Relaxed point defects in Mg3Te2I2 (R-3m)

Each is one defect in a periodic cell, named by the atoms that it adds and removes. Nearby atoms may have rearranged, and its site needn't be the most stable one. Unless it was free, the lattice is the bulk crystal's, which may come from another functional.

One interstitial H atom (HI14Mg21Te14, charge +1), loosely relaxed in r2SCAN+rVV10:
50
Lattice="-10.4418 3.6171 0 -2.0884 10.8514 0 0 -4.8228 -13.6982" pbc="T T T"
Mg -0.02 -4.802 -13.688
Mg -6.272 -1.158 -13.674
Mg -4.244 2.462 -13.664
Mg -6.294 6.004 -13.69
Mg -2.174 -1.411 -13.619
Mg -10.308 6.209 -13.614
Te -8.38 0.018 -11.979
Te -4.16 0.011 -12.008
Te -10.482 3.645 -12.032
Te -6.305 3.626 -11.964
Te -2.084 3.612 -12.009
Te -4.196 7.181 -11.927
Te -8.313 7.287 -11.935
Mg -6.281 1.21 -10.254
Mg -2.09 1.231 -10.25
Mg -10.456 1.18 -10.235
Mg -4.189 4.799 -10.206
Mg -8.328 4.883 -10.217
Mg -10.454 8.472 -10.243
Mg -6.243 8.484 -10.193
I -2.067 -1.182 -8.597
I -8.381 2.45 -8.633
I -4.182 2.412 -8.601
I -2.091 6.025 -8.587
I -10.441 6.063 -8.619
I -6.251 6.064 -8.559
I -8.354 9.684 -8.594
I -4.201 -0.023 -5.095
I -6.344 3.577 -5.143
I -2.143 3.608 -5.091
I -10.466 3.684 -5.132
I -8.353 7.247 -5.104
I -10.494 10.854 -5.092
I -4.125 7.191 -4.976
Mg -6.304 1.177 -3.468
Mg -2.123 1.208 -3.451
Mg -4.33 4.685 -3.494
Mg -8.381 4.864 -3.452
Mg -10.448 8.421 -3.5
Mg -2.055 8.622 -3.486
Mg -6.283 8.458 -3.421
Te -4.223 2.393 -1.714
Te -8.363 2.462 -1.723
Te -6.281 6.039 -1.723
Te -10.498 6.068 -1.714
Te -2.14 6.055 -1.738
Te -8.421 9.661 -1.702
Te -4.187 9.66 -1.715
H -1.225 5.528 -0.29
Mg -8.378 7.229 -0.001

One interstitial H atom (HI14Mg21Te14, charge -1), loosely relaxed in r2SCAN+rVV10:
50
Lattice="-10.4418 3.6171 0 -2.0884 10.8514 0 0 -4.8228 -13.6982" pbc="T T T"
Mg -2.028 -1.243 -13.663
Mg -8.344 2.339 -13.67
Mg -4.193 2.362 -13.659
Mg -6.276 5.927 -13.659
Mg -10.409 5.968 -13.669
Te -8.176 -0.207 -12.322
Te -4.059 -0.06 -12.092
Te -2.075 3.577 -12.045
Te -8.318 7.183 -12
Te -4.134 7.164 -12.004
Te -6.284 3.532 -11.9
Te -10.355 3.571 -11.923
Mg -10.49 8.537 -10.35
Mg -2.123 1.236 -10.299
Mg -6.27 8.568 -10.328
Mg -10.629 1.171 -10.206
Mg -4.197 4.762 -10.238
Mg -8.342 4.937 -10.17
Mg -7.157 1.396 -9.997
H -8.901 1.053 -9.865
I -4.242 2.371 -8.671
I -10.51 6.192 -8.661
I -8.439 9.796 -8.695
I -2.074 -1.109 -8.573
I -2.157 5.932 -8.605
I -6.192 6.287 -8.64
I -8.196 3.124 -8.064
I -10.414 10.769 -5.166
I -4.175 -0.083 -5.124
I -2.085 3.543 -5.111
I -8.34 7.149 -5.127
I -4.131 7.181 -5.113
I -10.465 3.566 -5.046
I -6.16 3.581 -4.99
Mg -10.432 8.384 -3.476
Mg -6.242 8.374 -3.468
Mg -2.054 8.351 -3.453
Mg -6.249 1.113 -3.448
Mg -2.078 1.141 -3.441
Mg -8.325 4.765 -3.401
Mg -4.114 4.778 -3.388
Te -8.337 2.291 -1.808
Te -10.435 5.998 -1.752
Te -6.225 6.025 -1.762
Te -4.127 2.298 -1.735
Te -2.043 5.973 -1.738
Te -8.34 9.565 -1.728
Te -4.177 9.583 -1.703
Mg -6.129 3.524 -0.112
Mg -12.494 14.422 -0.052

One interstitial H atom (HI14Mg21Te14, atomic moments summing to 0.4 μB), loosely relaxed in r2SCAN+rVV10:
50
Lattice="-10.4418 3.6171 0 -2.0884 10.8514 0 0 -4.8228 -13.6982" pbc="T T T"
Mg -2.041 -1.218 -13.654
Mg -8.318 2.414 -13.689
Mg -4.157 2.4 -13.672
Mg -12.522 9.625 -13.685
Mg -10.436 6.005 -13.646
Mg -6.236 6.016 -13.644
Te -8.174 -0.112 -12.096
Te -10.422 3.621 -11.952
Te -6.247 3.602 -11.958
Te -2.09 3.616 -11.952
Te -8.351 7.228 -11.958
Te -4.15 -0.004 -11.943
Te -4.181 7.231 -11.944
H -9.617 0.769 -11.3
Mg -2.086 1.236 -10.257
Mg -8.337 4.82 -10.258
Mg -6.251 1.202 -10.232
Mg -4.176 4.837 -10.248
Mg -10.437 8.437 -10.238
Mg -6.302 8.437 -10.249
Mg -0.256 -2.266 -9.884
I -8.333 2.424 -8.571
I -4.188 2.447 -8.588
I -10.433 6.038 -8.597
I -6.263 6.049 -8.586
I -2.085 6.026 -8.571
I -8.366 9.646 -8.572
I -2.244 -1.098 -8.448
I -4.177 -0.026 -5.057
I -10.405 3.586 -5.081
I -6.246 3.593 -5.067
I -2.059 3.592 -5.083
I -8.335 7.204 -5.067
I -4.155 7.216 -5.084
I -10.424 10.815 -5.071
Mg -2.03 1.172 -3.45
Mg -6.258 1.183 -3.412
Mg -8.325 4.801 -3.402
Mg -4.143 4.811 -3.431
Mg -10.418 8.42 -3.409
Mg -6.247 8.417 -3.412
Mg -2.062 8.41 -3.415
Te -8.335 2.381 -1.702
Te -4.1 2.375 -1.721
Te -10.408 6.013 -1.691
Te -6.222 6.022 -1.704
Te -2.068 6.008 -1.683
Te -8.33 9.635 -1.677
Te -4.143 9.634 -1.69
Mg -6.105 3.53 -0.106
